Relaxed structures from a DFT study of OH adsorbed on bare MgO(100)

They can include metastable forms and reference structures, such as a clean host or a free molecule. Learned potentials proposed many of the starting structures, and made any amorphous part.

A slab (HMg48O49, net moment 1 μB), relaxed in r2SCAN+rVV10 with the first 32 atoms held:
98
Lattice="11.8655 0 0 0 11.8655 0 0 0 21" pbc="T T F"
O 1.464 1.476 5
O 4.431 1.476 5
O 7.397 1.476 5
O 10.364 1.476 5
Mg 2.948 2.96 5.04
Mg 5.915 2.96 5.04
Mg 8.881 2.96 5.04
Mg 11.847 2.96 5.04
O 1.464 4.442 5
O 4.431 4.442 5
O 7.397 4.442 5
O 10.364 4.442 5
Mg 2.948 5.926 5.04
Mg 5.915 5.926 5.04
Mg 8.881 5.926 5.04
Mg 11.847 5.926 5.04
O 1.464 7.408 5
O 4.431 7.408 5
O 7.397 7.408 5
O 10.364 7.408 5
Mg 2.948 8.892 5.04
Mg 5.915 8.892 5.04
Mg 8.881 8.892 5.04
Mg 11.847 8.892 5.04
O 1.464 10.375 5
O 4.431 10.375 5
O 7.397 10.375 5
O 10.364 10.375 5
Mg 2.948 11.859 5.04
Mg 5.915 11.859 5.04
Mg 8.881 11.859 5.04
Mg 11.847 11.859 5.04
Mg 1.464 1.474 7.123
Mg 4.422 1.47 7.13
Mg 7.397 1.475 7.124
Mg 10.373 1.47 7.131
O 2.957 2.969 7.107
O 5.915 2.956 7.122
O 8.88 2.956 7.122
O 11.838 2.969 7.107
Mg 1.465 4.44 7.113
Mg 4.434 4.438 7.116
Mg 7.397 4.437 7.12
Mg 10.361 4.438 7.116
O 2.949 5.93 7.117
O 5.917 5.924 7.118
O 8.879 5.924 7.118
O 11.845 5.93 7.117
Mg 1.465 7.405 7.119
Mg 4.439 7.402 7.113
Mg 7.397 7.408 7.121
Mg 10.356 7.402 7.113
O 2.944 8.892 7.123
O 5.912 8.892 7.124
O 8.883 8.892 7.124
O 11.851 8.892 7.123
Mg 1.464 10.397 7.078
Mg 4.422 10.386 7.136
Mg 7.397 10.377 7.122
Mg 10.373 10.386 7.137
O 2.944 11.851 7.136
O 5.913 11.856 7.127
O 8.883 11.856 7.127
O 11.851 11.851 7.136
O 1.465 1.535 9.155
O 7.397 1.473 9.244
Mg 2.942 2.965 9.185
Mg 5.913 2.956 9.204
Mg 8.882 2.956 9.204
Mg 11.853 2.965 9.185
O 4.432 4.443 9.236
O 7.397 4.441 9.242
O 10.363 4.443 9.236
O 1.465 4.454 9.231
Mg 2.948 5.911 9.196
Mg 5.917 5.918 9.199
Mg 8.878 5.918 9.199
Mg 11.847 5.911 9.196
O 1.465 7.401 9.245
O 4.439 7.396 9.238
O 7.397 7.406 9.242
O 10.356 7.396 9.238
Mg 2.993 8.843 9.188
Mg 11.802 8.843 9.187
Mg 5.921 8.891 9.204
Mg 8.873 8.891 9.204
O 1.465 10.254 9.176
O 7.398 10.373 9.244
Mg 5.91 11.858 9.208
Mg 8.884 11.858 9.208
Mg 2.932 0.029 9.327
Mg 11.863 0.029 9.328
O 4.433 1.48 9.255
O 10.362 1.48 9.255
O 4.421 10.365 9.262
O 10.374 10.365 9.262
O 1.461 11.497 10.939
H 1.449 10.706 11.49

A slab (HMg48O49, net moment 1 μB), relaxed in r2SCAN+rVV10 with the first 32 atoms held:
98
Lattice="11.8655 0 0 0 11.8655 0 0 0 21" pbc="T T F"
O 1.464 1.476 5
O 4.431 1.476 5
O 7.397 1.476 5
O 10.364 1.476 5
Mg 2.948 2.96 5.04
Mg 5.915 2.96 5.04
Mg 8.881 2.96 5.04
Mg 11.847 2.96 5.04
O 1.464 4.442 5
O 4.431 4.442 5
O 7.397 4.442 5
O 10.364 4.442 5
Mg 2.948 5.926 5.04
Mg 5.915 5.926 5.04
Mg 8.881 5.926 5.04
Mg 11.847 5.926 5.04
O 1.464 7.408 5
O 4.431 7.408 5
O 7.397 7.408 5
O 10.364 7.408 5
Mg 2.948 8.892 5.04
Mg 5.915 8.892 5.04
Mg 8.881 8.892 5.04
Mg 11.847 8.892 5.04
O 1.464 10.375 5
O 4.431 10.375 5
O 7.397 10.375 5
O 10.364 10.375 5
Mg 2.948 11.859 5.04
Mg 5.915 11.859 5.04
Mg 8.881 11.859 5.04
Mg 11.847 11.859 5.04
O 8.871 0.002 7.106
Mg 1.453 1.467 7.137
Mg 4.438 1.484 7.112
Mg 7.402 1.479 7.116
Mg 10.37 1.466 7.131
O 2.948 2.957 7.124
O 5.916 2.962 7.118
O 8.884 2.96 7.122
O 11.849 2.957 7.127
Mg 1.463 4.442 7.122
Mg 4.432 4.442 7.121
Mg 7.403 4.443 7.12
Mg 10.365 4.443 7.124
O 2.948 5.928 7.124
O 5.916 5.923 7.118
O 8.884 5.925 7.122
O 11.849 5.928 7.127
Mg 1.453 7.418 7.137
Mg 4.438 7.401 7.113
Mg 7.402 7.406 7.116
Mg 10.37 7.418 7.131
O 2.948 8.896 7.123
O 5.91 8.89 7.117
O 8.871 8.883 7.106
O 11.855 8.895 7.136
Mg 1.443 10.375 7.079
Mg 4.435 10.375 7.119
Mg 7.4 10.375 7.113
Mg 10.366 10.375 7.124
O 2.948 11.855 7.123
O 5.91 11.86 7.117
O 11.855 11.855 7.136
Mg 2.998 0.038 9.187
O 4.444 1.484 9.238
O 7.397 1.477 9.236
Mg 2.949 2.966 9.204
Mg 5.921 2.962 9.199
Mg 8.884 2.958 9.204
Mg 11.847 2.955 9.209
O 1.467 4.443 9.244
O 4.433 4.443 9.242
O 7.399 4.443 9.242
O 10.367 4.442 9.244
Mg 2.949 5.918 9.204
Mg 5.921 5.923 9.199
Mg 8.884 5.927 9.204
Mg 11.847 5.929 9.209
O 4.444 7.401 9.238
O 7.397 7.408 9.236
Mg 2.997 8.847 9.188
Mg 5.929 8.892 9.195
Mg 8.875 8.898 9.185
O 1.587 10.375 9.175
O 4.439 10.375 9.245
O 7.386 10.375 9.231
O 10.304 10.375 9.154
Mg 5.929 11.858 9.195
Mg 8.875 11.853 9.185
O 1.475 1.466 9.262
O 10.36 1.478 9.255
O 1.475 7.419 9.262
O 10.36 7.407 9.255
Mg 11.811 8.908 9.329
Mg 11.811 11.843 9.328
O 0.343 10.375 10.936
H 1.125 10.374 11.5
